Relaxed structures from a DFT study of F in place of O at the 180° domain wall on (010) in polar orthorhombic (Pca21) Hf0.5Zr0.5O2

They can include metastable forms and reference structures, such as a clean host or a free molecule. Learned potentials proposed many of the starting structures, and made any amorphous part.

The defect with the wall at one place (FHf28O111Zr28, charge +1), relaxed in r2SCAN+rVV10:
168
Lattice="5.0629 5.2509 0 -5.0629 5.2509 0 0.001 0.0001 35.2089" pbc="T T T"
O -1.227 1.376 0.221
O -3.775 6.509 0.224
O 1.288 6.509 0.224
O -1.227 6.627 0.221
Hf 0.065 2.808 1.143
Zr -2.468 5.078 1.149
Zr 2.595 5.079 1.148
Hf 0.065 8.059 1.143
O -3.123 3.277 2.105
O 1.939 3.278 2.105
O -0.582 4.56 2.134
O -0.582 9.811 2.133
O -0.565 1.94 2.88
O -3.108 5.902 2.905
O 1.956 5.902 2.905
O -0.565 7.191 2.879
Hf 0.088 0.178 3.839
Hf 0.09 5.43 3.839
Zr -2.442 7.71 3.831
Zr 2.62 7.71 3.833
O -1.177 3.868 4.819
O -3.723 4.019 4.815
O 1.339 4.019 4.816
O -1.177 9.118 4.817
O -1.165 1.237 5.229
O -1.165 6.487 5.228
O -3.712 6.65 5.229
O 1.351 6.651 5.229
Hf 0.085 2.8 6.163
Zr -2.451 5.092 6.169
Zr 2.615 5.091 6.173
Hf 0.08 8.052 6.165
O -3.151 3.308 7.167
O 1.918 3.304 7.165
O -0.61 4.535 7.194
O -0.6 9.794 7.189
O -0.581 1.926 7.893
O -3.126 5.921 7.918
O 1.933 5.924 7.913
O -0.589 7.176 7.89
Zr 2.638 7.723 8.846
Hf 0.102 0.173 8.863
Hf 0.09 5.427 8.855
Zr -2.438 7.716 8.857
O 1.34 4.032 9.848
O -1.175 3.863 9.877
O -3.708 4.037 9.877
O -1.166 9.113 9.856
O 1.373 6.667 10.248
O -1.146 1.226 10.254
O -1.146 6.479 10.261
O -3.693 6.657 10.27
Hf 0.088 2.795 11.199
Zr -2.429 5.099 11.234
Zr 2.609 5.109 11.185
Hf 0.106 8.044 11.172
O -3.166 3.334 12.248
O 1.925 3.309 12.178
O -0.649 9.747 12.247
O -0.603 4.525 12.26
O -0.578 1.894 12.91
O 1.951 5.924 12.94
O -0.559 7.157 12.9
O -3.132 5.96 12.993
Zr -2.323 7.774 13.811
Hf 0.095 0.118 13.853
Hf 0.135 5.403 13.932
Zr 2.67 7.716 13.907
O -1.114 3.822 14.927
O 1.402 4.006 14.893
O -3.665 4.1 14.945
O -1.103 9.081 14.902
O -1.052 1.195 15.291
O -1.156 6.455 15.276
F -3.642 6.69 15.324
O 1.406 6.666 15.284
Hf 0.1 2.833 16.339
Zr -2.353 5.037 16.335
Zr 2.68 5.086 16.287
Hf 0.134 8.034 16.288
O 1.943 3.28 17.232
O -3.092 3.27 17.258
O -0.567 4.509 17.3
O -0.582 9.756 17.291
O -3.158 5.931 17.945
O -0.589 7.123 17.949
O -0.595 1.887 17.966
O 1.934 5.908 17.983
Hf 0.104 0.15 18.995
Hf 0.122 5.42 19.026
Zr -2.418 7.705 18.98
Zr 2.639 7.69 19.004
O -1.134 3.841 19.932
O -3.682 4.012 19.928
O 1.385 4.009 19.931
O -1.137 9.086 19.938
O -1.151 1.217 20.343
O -1.153 6.477 20.338
O -3.693 6.631 20.326
O 1.362 6.625 20.349
Hf 0.117 2.784 21.327
Zr -2.418 5.069 21.337
Zr 2.649 5.063 21.346
Hf 0.111 8.043 21.335
O -3.088 3.262 22.255
O 1.975 3.259 22.258
O -0.541 4.55 22.278
O -0.544 9.8 22.285
O -0.571 1.919 23.023
O -0.572 7.169 23.025
O -3.114 5.892 23.051
O 1.952 5.89 23.055
Hf 0.076 0.172 24.03
Hf 0.076 5.42 24.026
Zr -2.457 7.692 24.026
Zr 2.606 7.693 24.023
O 1.295 3.871 24.937
O -1.221 3.993 24.937
O 3.842 3.994 24.939
O 1.295 9.122 24.936
O -1.193 1.252 25.388
O -1.193 6.501 25.388
O -3.741 6.614 25.386
O 1.322 6.615 25.384
Hf 0.032 2.8 26.332
Zr -2.498 5.067 26.34
Zr 2.564 5.068 26.339
Hf 0.032 8.05 26.331
O -1.849 3.262 27.266
O -4.39 4.557 27.294
O 0.672 4.558 27.295
O -1.85 8.513 27.266
O 0.667 1.927 28.045
O 0.667 7.178 28.044
O -1.852 5.896 28.07
O 3.211 5.896 28.07
Hf 0.015 0.17 29.029
Hf 0.015 5.421 29.03
Zr -2.517 7.702 29.024
Zr 2.546 7.701 29.024
O 1.271 3.862 29.974
O -1.245 4.006 29.971
O 3.818 4.006 29.971
O 1.272 9.113 29.974
O -1.242 1.38 30.397
O -3.789 6.489 30.395
O 1.274 6.489 30.395
O -1.242 6.631 30.398
Hf 0.012 2.799 31.35
Hf 0.012 8.05 31.35
Zr -2.519 5.077 31.357
Zr 2.544 5.077 31.357
O -1.857 3.272 32.299
O 0.661 4.559 32.323
O -1.857 8.523 32.299
O 0.661 9.81 32.324
O 0.67 1.936 33.074
O -1.853 5.896 33.103
O 3.21 5.896 33.103
O 0.67 7.187 33.074
Hf 0.026 0.181 34.047
Hf 0.026 5.432 34.047
Zr -2.504 7.701 34.042
Zr 2.559 7.701 34.042
O -1.199 3.884 34.982
O -3.746 4 34.983
O 1.316 4 34.984
O -1.2 9.136 34.981
